Relaxed surfaces of Ba3Ru2O9 (R-3c)

Miller indices refer to the conventional cell with roughly a = 10.1 Å, c = 14.2 Å. A slab's termination, or an adsorbate's site, needn't be the most stable one. Unless it was free, the lattice is the bulk crystal's, which may come from another functional.

A (01-12) slab (12 Ba, 36 O and 8 Ru atoms, net moment 16 μB), relaxed in r2SCAN:
56
Lattice="7.4073 0 0 0 10.0128 0 0 0 26.4972" pbc="T T F"
O 5.488 1.019 7.96
O 1.784 3.987 7.96
O 2.937 6.572 8.815
O 6.64 8.447 8.815
Ba 2.928 1.637 8.929
Ba 6.632 3.37 8.929
Ru 6.061 0.014 9.311
Ru 2.357 4.993 9.311
O 0.347 0.844 9.447
O 4.05 4.163 9.447
O 0.469 5.672 9.727
O 4.172 9.347 9.727
O 5.249 1.48 10.532
O 1.545 3.526 10.532
Ba 5.17 6.719 10.566
Ba 1.467 8.301 10.566
O 2.552 5.718 11.275
O 6.256 9.301 11.275
O 2.706 0.822 11.463
O 6.409 4.184 11.463
Ru 0.665 5.011 11.636
Ru 4.369 10.008 11.636
O 0.104 6.622 12.246
O 3.808 8.397 12.246
Ba 0.109 1.644 12.302
Ba 3.812 3.362 12.302
O 4.952 0.837 13.132
O 1.249 4.169 13.132
O 4.879 5.844 13.365
O 1.175 9.175 13.365
Ba 2.315 6.651 14.195
Ba 6.019 8.369 14.195
O 2.32 1.616 14.251
O 6.024 3.391 14.251
Ru 1.759 0.004 14.861
Ru 5.462 5.002 14.861
O 7.125 5.828 15.035
O 3.422 9.191 15.035
O 7.279 0.711 15.222
O 3.575 4.295 15.222
Ba 4.661 1.712 15.931
Ba 0.957 3.294 15.931
O 4.583 6.487 15.966
O 0.879 8.532 15.966
O 1.955 0.666 16.77
O 5.659 4.341 16.77
O 2.077 5.85 17.05
O 5.781 9.169 17.05
Ru 3.77 5.02 17.186
Ru 0.067 9.999 17.186
Ba 6.903 6.643 17.569
Ba 3.2 8.376 17.569
O 6.894 1.566 17.682
O 3.191 3.441 17.682
O 4.344 6.025 18.537
O 0.64 8.994 18.537

A (11-20) slab (18 Ba, 54 O and 12 Ru atoms, net moment 24 μB), relaxed in r2SCAN:
84
Lattice="7.4073 0 0 1.2798 10.8433 0 0 0 29.1596" pbc="T T F"
O 1.429 6.487 7.974
O 4.195 9.778 7.974
Ba 0.796 0.927 8.148
O 5.875 2.711 8.081
Ba 3.547 4.495 8.148
Ba 6.515 8.132 8.225
O 5.556 0.052 8.656
O 3.324 1.819 8.692
O 1.02 3.602 8.692
O 6.195 5.37 8.656
O 3.877 7.274 8.924
O 1.746 8.99 8.924
Ru 4.993 1.569 9.439
Ru 6.758 3.853 9.439
Ru 1.937 7.039 9.575
Ru 3.686 9.226 9.575
O 6.9 1.875 10.201
O 4.851 3.546 10.201
O 2.455 5.514 10.429
O 7.699 7.216 10.427
O 5.332 9.049 10.427
O 3.168 10.751 10.429
O 2.812 8.132 11.044
O 4.486 1.045 11.085
O 7.265 4.377 11.085
Ba 2.172 2.711 11.273
Ba 5.056 6.309 11.305
Ba 7.975 9.956 11.305
O 0.75 0.955 12.948
Ba 5.875 2.711 12.867
O 3.594 4.466 12.948
Ba 1.357 6.341 12.934
Ba 4.266 9.924 12.934
O 6.515 8.132 13.133
O 3.174 1.907 13.817
O 1.169 3.515 13.817
O 6.199 5.498 13.773
O 4.011 7.243 13.777
O 1.612 9.022 13.777
O 6.831 10.767 13.773
Ru 1.284 1.604 14.563
Ru 3.06 3.818 14.563
Ru 5.627 7.026 14.597
Ru 7.403 9.239 14.597
O 7.518 7.328 15.343
O 5.513 8.937 15.343
O 1.856 0.076 15.386
O 7.075 1.821 15.382
O 4.676 3.6 15.382
O 2.488 5.345 15.386
O 2.172 2.711 16.027
Ba 4.421 0.92 16.225
Ba 7.33 4.502 16.225
O 5.093 6.377 16.212
O 7.938 9.888 16.212
Ba 2.812 8.132 16.292
Ba 0.712 0.888 17.855
Ba 3.632 4.534 17.855
Ba 6.515 8.132 17.887
O 5.875 2.711 18.115
O 1.422 6.467 18.074
O 4.201 9.798 18.074
O 5.519 0.092 18.731
O 3.356 1.794 18.732
O 0.988 3.628 18.732
O 6.232 5.33 18.731
O 3.836 7.297 18.959
O 1.787 8.968 18.959
Ru 5.001 1.617 19.585
Ru 6.75 3.805 19.585
Ru 1.929 6.991 19.721
Ru 3.694 9.274 19.721
O 6.941 1.853 20.236
O 4.81 3.569 20.236
O 2.492 5.474 20.504
O 7.667 7.241 20.468
O 5.363 9.024 20.468
O 3.131 10.791 20.504
Ba 2.172 2.711 20.934
Ba 5.14 6.349 21.012
Ba 7.891 9.916 21.012
O 2.812 8.132 21.079
O 4.492 1.065 21.186
O 7.259 4.356 21.186

A (10-11) slab (12 Ba, 36 O and 8 Ru atoms, net moment 16 μB), relaxed in r2SCAN:
56
Lattice="7.4073 0 0 -0.6399 7.3796 0 0 0 31.5959" pbc="T T F"
O 2.519 5.822 7.97
O 1.313 3.457 9.166
O -0.048 5.784 9.243
Ru 1.854 5.116 9.411
Ba 4.575 7.037 9.397
O 3.546 4.656 10.142
O 0.104 0.907 10.251
O 2.022 6.992 10.301
Ba 6.199 3.592 10.415
Ru 0.112 6.775 10.963
O 1.011 4.939 11.335
O 4.889 1.29 11.471
O 5.851 6.039 11.452
Ba 2.317 2.408 11.563
O 0.626 7.284 12.619
O 7.102 2.484 12.715
Ba 3.148 6.126 12.749
O 4.592 3.594 12.894
Ru 5.464 1.773 13.183
O 5.985 0.185 13.898
O 3.581 1.494 13.925
O 2.091 3.788 13.998
Ba 6.838 5.063 13.95
Ru 3.716 3.376 14.727
O 5.612 2.637 15.038
Ba 0.865 1.468 15.195
O 4.283 5.043 15.174
O 1.661 6.404 15.259
O 3.186 2.736 16.337
Ba 4.623 0.293 16.401
O 0.565 4.097 16.422
O 6.643 6.503 16.558
Ru 1.132 5.764 16.869
Ba 5.417 4.077 17.646
O 2.757 5.352 17.597
O 1.906 0.266 17.671
O 6.909 1.575 17.698
Ru -0.616 7.367 18.413
O 0.255 5.546 18.702
Ba 1.7 3.014 18.847
O 5.153 6.656 18.881
O 4.222 1.856 18.977
Ba 2.531 6.732 20.033
O 0.599 0.471 20.124
O 6.404 3.101 20.143
O 3.836 4.201 20.26
Ru 4.735 2.365 20.633
Ba 6.056 5.548 21.181
O 5.384 0.853 21.345
O 2.826 2.148 21.294
O 1.302 4.484 21.454
Ba 0.273 2.103 22.199
Ru 2.993 4.024 22.185
O 4.895 3.356 22.353
O 3.535 5.683 22.43
O 2.329 3.318 23.626

A (10-14) slab (24 Ba, 72 O and 16 Ru atoms, net moment 32 μB), relaxed in r2SCAN:
112
Lattice="10.0128 0 0 0 12.4549 0 0 0 28.6977" pbc="T T F"
O 0.896 1.277 7.394
O 0.406 6.816 7.705
Ba 3.453 1.359 8.136
O 8.375 1.194 8.172
O 5.713 0.012 8.489
O 4.041 6.206 8.619
Ru 9.998 1.715 8.817
O 0.821 9.53 8.851
Ru 0.076 7.945 8.987
O 9.427 3.36 9.114
O 6.639 4.872 9.092
Ba 8.225 11.069 9.12
O 3.344 11.279 9.099
O 4.265 3.586 9.331
Ba 1.709 4.785 9.256
O 8.398 8.122 9.433
O 5.833 9.893 9.624
O 1.655 2.106 9.733
Ru 5.051 5.269 9.729
Ru 4.985 11.465 9.849
Ba 6.756 2.243 10.115
O 9.667 0.523 10.156
Ba 3.432 8.468 10.186
O 0.862 7.075 10.357
O 4.308 0.738 10.71
O 5.727 6.92 10.697
O 3.499 5.683 11.123
O 6.53 12.029 11.114
Ba 8.264 5.809 11.233
Ba 1.746 12.026 11.317
O 5.699 4.531 11.533
O 0.796 4.414 11.74
O 9.165 10.547 11.653
O 4.289 10.77 11.662
Ba 3.336 3.029 12.198
O 8.399 3.076 12.202
O 1.616 9.299 12.173
Ba 6.646 9.273 12.312
Ru 4.966 6.213 12.434
Ru 5.061 0.045 12.484
O 5.849 1.663 12.744
O 4.192 7.841 12.714
O 9.175 7.964 12.685
O 0.822 1.773 12.774
Ru 10.01 9.576 12.992
Ru 10.007 3.394 13.059
O 6.599 6.536 13.242
Ba 8.39 0.328 13.309
O 3.449 0.355 13.28
Ba 1.651 6.574 13.333
O 4.206 5.181 13.723
O 5.88 11.499 13.755
O 9.25 5.107 13.92
O 0.746 11.303 13.853
Ba 6.695 3.873 14.349
Ba 3.318 10.104 14.348
O 8.532 10.083 14.313
O 1.481 3.894 14.385
O 9.267 2.675 14.844
O 0.763 8.87 14.778
O 4.133 2.478 14.942
O 5.807 8.796 14.975
Ba 1.623 1.194 15.389
O 6.564 1.167 15.418
Ba 8.362 7.403 15.365
O 3.414 7.441 15.456
Ru 0.006 10.583 15.639
Ru 0.002 4.401 15.706
O 9.191 12.204 15.924
O 0.837 6.013 16.013
O 5.821 6.137 15.983
O 4.164 12.314 15.953
Ru 4.952 1.477 16.213
Ru 5.047 7.764 16.264
Ba 3.366 4.704 16.386
O 8.397 4.678 16.524
O 1.614 10.902 16.496
Ba 6.676 10.949 16.499
O 5.724 3.207 17.036
O 0.848 3.43 17.045
O 9.217 9.563 16.957
O 4.314 9.446 17.165
Ba 8.266 1.952 17.381
Ba 1.749 8.168 17.465
O 3.482 1.948 17.584
O 6.514 8.294 17.575
O 5.705 0.784 17.988
O 4.286 7.057 18.001
O 9.15 6.902 18.341
O 0.346 0.999 18.541
Ba 6.581 5.51 18.512
Ba 3.257 11.734 18.582
Ru 5.028 2.512 18.849
Ru 4.962 8.708 18.969
O 8.358 11.871 18.965
O 4.18 4.084 19.073
O 1.614 5.855 19.264
Ba 8.304 9.193 19.441
O 5.748 10.391 19.367
O 6.669 2.698 19.599
Ba 1.788 2.908 19.578
O 3.374 9.105 19.606
O 0.585 10.617 19.583
Ru 9.937 6.032 19.711
O 9.192 4.447 19.846
Ru 0.014 12.262 19.88
O 5.972 7.772 20.078
O 4.299 1.51 20.209
O 1.638 0.328 20.526
Ba 6.56 0.163 20.561
O 9.607 7.161 20.993
O 9.117 0.245 21.304

A (12-32) slab (24 Ba, 72 O and 16 Ru atoms, net moment 32 μB), relaxed in r2SCAN with the first 52 atoms held:
112
Lattice="10.9186 0 0 0.8682 12.4246 0 0 0 29.4879" pbc="T T F"
O 4.862 0.498 12.219
Ba 10.368 0.474 12.275
Ba 3.815 10.827 12.271
O 9.274 10.665 12.39
Ru 7.633 2.82 12.655
O 4.558 8.059 12.695
Ru 8.067 9.033 12.655
O 9.949 8.245 12.826
O 1.013 10.133 12.793
O 6.617 10.122 12.778
Ba 5.343 5.337 13.266
O 10.755 5.277 13.272
Ba 1.853 7.408 13.258
O 7.359 7.469 13.252
O 0.579 2.623 13.746
O 6.183 2.612 13.731
O 8.165 4.5 13.698
O 2.638 4.687 13.828
Ru 10.047 3.713 13.869
Ru 10.482 9.925 13.869
O 8.84 2.08 14.134
Ba 7.746 12.272 14.249
Ba 3.381 1.918 14.253
O 2.334 12.248 14.305
O 8.599 9.526 14.569
O 10.451 11.541 14.701
O 3.072 9.595 14.786
O 4.924 11.609 14.918
Ba 9.274 6.793 15.235
Ba 5.777 8.864 15.239
O 11.189 8.888 15.183
O 3.815 6.631 15.354
Ru 2.608 4.998 15.619
Ru 3.042 11.21 15.619
O 10.017 4.024 15.66
O 1.158 6.087 15.742
O 4.49 4.211 15.79
O 6.472 6.098 15.757
O 5.296 1.242 16.236
Ba 10.802 1.303 16.23
O 1.9 3.434 16.216
Ba 7.312 3.373 16.222
O 2.706 0.466 16.662
O 1.592 11.002 16.695
O 6.906 11.013 16.71
O 8.097 0.652 16.792
Ru 5.022 5.89 16.833
Ru 5.456 12.103 16.833
O 4.249 10.47 17.098
Ba 2.287 8.237 17.213
Ba 9.708 10.308 17.217
O 7.793 8.213 17.269
O 1.858 0.079 7.943
O 1.423 8.044 8.511
Ba 3.429 9.914 8.582
O 2.198 5.215 8.962
O 4.023 7.28 9.013
O 2.849 2.217 9.504
Ba 4.803 4.458 9.544
Ru 1.689 0.588 9.598
Ru 2.149 6.846 9.628
O 5.513 1.749 9.804
O 0.243 1.563 9.851
O 4.488 12.13 9.904
O 1.753 11.38 10.175
O 5.282 9.339 10.338
Ba 10.923 9.299 10.509
Ba 7.081 11.416 10.5
O 0.581 6.618 10.661
Ru 4.1 1.465 10.846
O 6.025 6.593 10.772
O 2.682 8.484 10.778
O 8.206 8.781 10.846
Ru 4.609 7.701 10.9
O 3.34 6.084 11.178
Ba 1.426 3.805 11.292
O 6.916 3.913 11.4
Ba 8.816 5.951 11.432
O 2.217 0.988 11.562
O 4.047 3.124 11.72
O 7.635 1.184 11.888
O 9.524 3.257 11.98
O 3.131 5.454 17.508
O 5.02 7.527 17.6
O 8.608 5.587 17.768
O 10.438 7.723 17.926
Ba 3.839 2.76 18.055
O 5.739 4.798 18.088
Ba 11.229 4.905 18.196
O 9.315 2.627 18.31
Ru 8.046 1.01 18.588
Ru 8.556 7.246 18.642
O 5.318 12.355 18.642
O 9.973 0.227 18.71
O 6.63 2.118 18.716
O 1.156 2.093 18.826
Ba 6.442 9.719 18.987
Ba 2.6 11.836 18.979
O 8.242 11.796 19.15
O 0.852 9.755 19.313
O 1.494 7.148 19.637
O 9.036 9.006 19.583
O 7.142 6.962 19.684
Ru 10.506 1.864 19.86
Ba 7.852 4.253 19.944
Ru 10.966 8.123 19.89
O 9.806 6.494 19.984
O 8.632 1.431 20.475
O 10.457 3.495 20.526
Ba 10.094 11.222 20.906
O 0.314 0.667 20.977
O 10.797 8.632 21.545

A (21-34) slab (30 Ba, 90 O and 20 Ru atoms, net moment 40 μB), relaxed in r2SCAN with the first 52 atoms held:
140
Lattice="7.4073 0 0 -1.2798 22.7728 0 0 0 27.7124" pbc="T T F"
Ru 5.485 7.746 11.688
Ru 1.142 19.132 11.688
O 6.01 6.017 11.884
Ba 5.407 17.336 11.871
Ba 3.956 21.133 11.868
O 4.596 9.569 11.963
O 4.915 3.254 12.217
O 3.601 7.248 12.314
O 4.276 14.71 12.345
O 2.754 18.526 12.267
O 3.821 0.71 12.598
O 2.306 4.453 12.731
Ba 3.145 12.071 12.661
Ba 1.703 15.865 12.668
O 0.571 13.225 12.983
O 1.247 20.688 13.015
O 1.213 1.909 13.112
O 2.093 9.41 13.062
O 0.252 18.366 13.365
O -1.162 21.919 13.445
Ba 0.892 6.803 13.461
Ba -0.559 10.6 13.458
Ru 3.706 8.804 13.641
Ru -0.638 20.19 13.641
O 5.591 8.007 13.716
O 5.157 19.373 13.832
O 6.458 15.547 13.88
O -0.103 4.14 13.997
Ru 1.782 3.343 14.071
Ru 4.846 14.73 14.071
Ba 6.047 1.548 14.255
Ba 4.596 5.344 14.251
O 5.37 13.001 14.268
O 3.956 16.553 14.347
O 4.275 10.238 14.601
O 3.394 2.737 14.651
O 2.961 14.232 14.698
O 3.636 21.694 14.729
O 3.181 7.694 14.982
Ba 2.505 19.055 15.045
Ba 2.343 0.076 15.051
O 1.666 11.437 15.114
O 1.887 4.899 15.399
O 1.453 16.394 15.445
O -0.069 20.209 15.367
O 0.573 8.893 15.496
O 0.892 2.578 15.749
O 6.885 6.13 15.829
Ba 0.252 13.787 15.845
Ba 6.208 17.583 15.842
Ru 0.002 4.401 16.025
Ru 3.066 15.788 16.025
O 1.44 6.198 7.041
O 2.607 17.433 7.535
O 5.403 0.838 7.62
O 2.392 13.423 8.062
Ba 2.919 2.114 8.206
O 5.405 16.414 8.154
O 1.228 10.708 8.35
Ru 0.804 6.073 8.616
Ru 3.945 17.317 8.644
O 0.277 7.779 8.701
O 1.763 4.389 8.795
O 6.669 5.315 8.855
Ba 0.828 15.532 8.866
Ba -0.506 19.704 8.968
O 0.422 1.449 9.061
Ru 6.137 0.769 9.195
Ru 1.773 12.168 9.162
O -0.139 12.974 9.168
O 5.534 21.847 9.411
Ba 6.157 10.264 9.546
O 4.511 18.775 9.479
O 5.213 2.634 9.585
O 3.474 11.5 9.656
Ba 4.621 13.934 9.701
O 4.243 0.312 9.927
O 4.888 7.798 9.969
O 3.352 16.278 9.991
O 1.661 6.393 10.217
O 1.594 20.293 10.325
Ba 3.899 5.085 10.38
Ba 2.302 8.942 10.369
O 1.922 13.714 10.618
O 0.536 17.718 10.562
O 2.714 2.409 10.732
Ba 0.145 3.58 10.931
O 0.985 11.388 10.906
O -0.542 14.935 11.021
Ru 0.058 13.173 11.228
O 6.264 1.019 11.251
Ru 4.39 1.804 11.257
Ba 0.239 22.681 11.267
O 5.842 12.286 11.423
O -0.279 8.58 11.488
O -0.816 19.914 11.561
O 5.767 3.567 16.224
O 5.024 15.006 16.152
O 5.773 22.634 16.289
Ba 3.969 12.239 16.445
Ru 1.097 10.343 16.455
O 6.631 11.128 16.462
Ru 4.15 21.747 16.485
O 4.75 19.985 16.691
O 4.503 0.759 16.806
Ba 5.343 8.567 16.781
O 2.774 9.738 16.981
O 2.286 21.206 17.095
O 3.672 17.202 17.15
Ba 3.185 3.205 17.344
Ba 1.589 7.062 17.332
O 2.614 14.627 17.388
O 3.827 5.754 17.496
O 0.6 4.349 17.744
O 0.856 18.642 17.722
O 1.245 11.836 17.786
Ba -0.413 20.986 18.012
O 2.013 0.647 18.056
O 0.274 9.513 18.127
Ba 6.738 1.883 18.166
O -0.303 16.145 18.233
O 6.081 13.073 18.302
Ru 6.758 11.378 18.518
O 4.346 21.946 18.545
Ru 2.435 22.752 18.55
O 5.066 10.698 18.652
Ba 4.714 15.216 18.744
Ba 3.38 19.387 18.847
O 6.226 6.832 18.857
O 3.724 7.758 18.918
O 5.211 4.368 19.011
Ru 4.684 6.074 19.097
Ru 0.263 17.603 19.069
O 4.26 1.439 19.362
Ba 2.569 10.033 19.507
O 6.21 18.505 19.558
O 1.816 21.497 19.65
O 0.084 11.309 20.092
O 1.6 17.486 20.177
O 4.047 5.949 20.671
